Relaxed crystal structures

Nb3Al3C (Fd-3m), relaxed in r2SCAN:
{"group": "Fd-3m", "origin": 2, "cell": {"a": 11.796}, "sites": [["Nb", "48f", 0.4345, 0.125, 0.125], ["Al", "16c", 0, 0, 0], ["Al", "32e", 0.2123, 0.2123, 0.2123], ["C", "16d", 0.5, 0.5, 0.5]]}

SrAu3Al3 (Pmmn), relaxed in r2SCAN:
{"group": "Pmmn", "origin": 2, "cell": {"a": 4.326, "b": 7.333, "c": 8.677}, "sites": [["Sr", "2a", 0.25, 0.25, 0.2357], ["Au", "2b", 0.25, 0.75, 0.4572], ["Au", "4e", 0.25, 0.0362, 0.8998], ["Al", "2b", 0.25, 0.75, 0.1444], ["Al", "4e", 0.25, 0.0607, 0.6059]]}

YAl3Ge3 (R-3), relaxed in r2SCAN:
{"group": "R-3", "cell": {"a": 7.175, "c": 20.625}, "sites": [["Y", "6c", 0, 0, 0.1662], ["Al", "18f", 0.0027, 0.3338, 0.6226], ["Ge", "18f", 0.0016, 0.3316, 0.4167]]}

YAl3Ge3 (P63/mmc), relaxed in r2SCAN:
{"group": "P6_3/mmc", "cell": {"a": 4.162, "c": 20.316}, "sites": [["Y", "2a", 0, 0, 0], ["Al", "4f", "1/3", "2/3", 0.1252], ["Al", "2d", "1/3", "2/3", 0.75], ["Ge", "4f", "1/3", "2/3", 0.5868], ["Ge", "2c", "1/3", "2/3", 0.25]]}

YAl3Ge3 (P63mc), relaxed in r2SCAN:
{"group": "P6_3mc", "cell": {"a": 4.13, "c": 20.494}, "sites": [["Y", "2a", 0, 0, 0], ["Al", "2b", "1/3", "2/3", 0.1307], ["Al", "2b", "1/3", "2/3", 0.3763], ["Al", "2b", "1/3", "2/3", 0.7219], ["Ge", "2b", "1/3", "2/3", 0.5898], ["Ge", "2b", "1/3", "2/3", 0.9181], ["Ge", "2b", "1/3", "2/3", 0.2548]]}

Y3AuAl3 (C2/m), relaxed in r2SCAN:
{"group": "C2/m", "cell": {"a": 10.873, "b": 4.444, "c": 14.463, "beta": 110.05}, "sites": [["Y", "4i", 0.0299, 0, 0.3799], ["Y", "4i", 0.1033, 0, 0.9227], ["Y", "4i", 0.2419, 0, 0.2271], ["Au", "4i", 0.2509, 0, 0.6088], ["Al", "4i", 0.3627, 0, 0.4613], ["Al", "4i", 0.3923, 0, 0.9238], ["Al", "4i", 0.4637, 0, 0.7666]]}

Y3AuAl3 (Cmcm), relaxed in r2SCAN:
{"group": "Cmcm", "cell": {"a": 4.342, "b": 11.04, "c": 13.491}, "sites": [["Y", "8f", 0, 0.2756, 0.105], ["Y", "4c", 0, -0.0143, 0.25], ["Al", "8f", 0, 0.562, 0.0908], ["Al", "4c", 0, 0.6991, 0.25], ["Au", "4a", 0, 0, 0]]}

Y3AuAl3 (C2/m), relaxed in PBEsol:
{"group": "C2/m", "cell": {"a": 10.778, "b": 4.409, "c": 14.32, "beta": 109.96}, "sites": [["Y", "4i", 0.0278, 0, 0.3794], ["Y", "4i", 0.1039, 0, 0.9229], ["Y", "4i", 0.241, 0, 0.2282], ["Au", "4i", 0.2527, 0, 0.6099], ["Al", "4i", 0.3624, 0, 0.462], ["Al", "4i", 0.3912, 0, 0.9241], ["Al", "4i", 0.4669, 0, 0.7675]]}

TiAl3C3 (P63/mmc), relaxed in r2SCAN:
{"group": "P6_3/mmc", "cell": {"a": 3.292, "c": 16.257}, "sites": [["Ti", "2a", 0, 0, 0], ["Al", "2c", "1/3", "2/3", 0.25], ["Al", "4f", "1/3", "2/3", 0.6263], ["C", "2d", "1/3", "2/3", 0.75], ["C", "4f", "1/3", "2/3", 0.0838]]}

ZrAl3C3 (P63/mmc), relaxed in r2SCAN:
{"group": "P6_3/mmc", "cell": {"a": 3.35, "c": 16.774}, "sites": [["Zr", "2a", 0, 0, 0], ["Al", "2c", "1/3", "2/3", 0.25], ["Al", "4f", "1/3", "2/3", 0.6308], ["C", "2d", "1/3", "2/3", 0.75], ["C", "4f", "1/3", "2/3", 0.0904]]}

Y3AgAl3 (C2/m), relaxed in r2SCAN:
{"group": "C2/m", "cell": {"a": 10.963, "b": 4.468, "c": 14.452, "beta": 110.08}, "sites": [["Y", "4i", 0.0302, 0, 0.379], ["Y", "4i", 0.1031, 0, 0.9222], ["Y", "4i", 0.2408, 0, 0.2243], ["Ag", "4i", 0.2534, 0, 0.6025], ["Al", "4i", 0.3704, 0, 0.4575], ["Al", "4i", 0.3921, 0, 0.9245], ["Al", "4i", 0.4641, 0, 0.7674]]}

Nb3AuAl3 (Cmcm), relaxed in r2SCAN:
{"group": "Cmcm", "cell": {"a": 3.807, "b": 9.836, "c": 12.703}, "sites": [["Nb", "8f", 0, 0.2875, 0.0932], ["Nb", "4c", 0, 0.0218, 0.25], ["Al", "8f", 0, 0.5811, 0.1048], ["Al", "4c", 0, 0.749, 0.25], ["Au", "4a", 0, 0, 0]]}
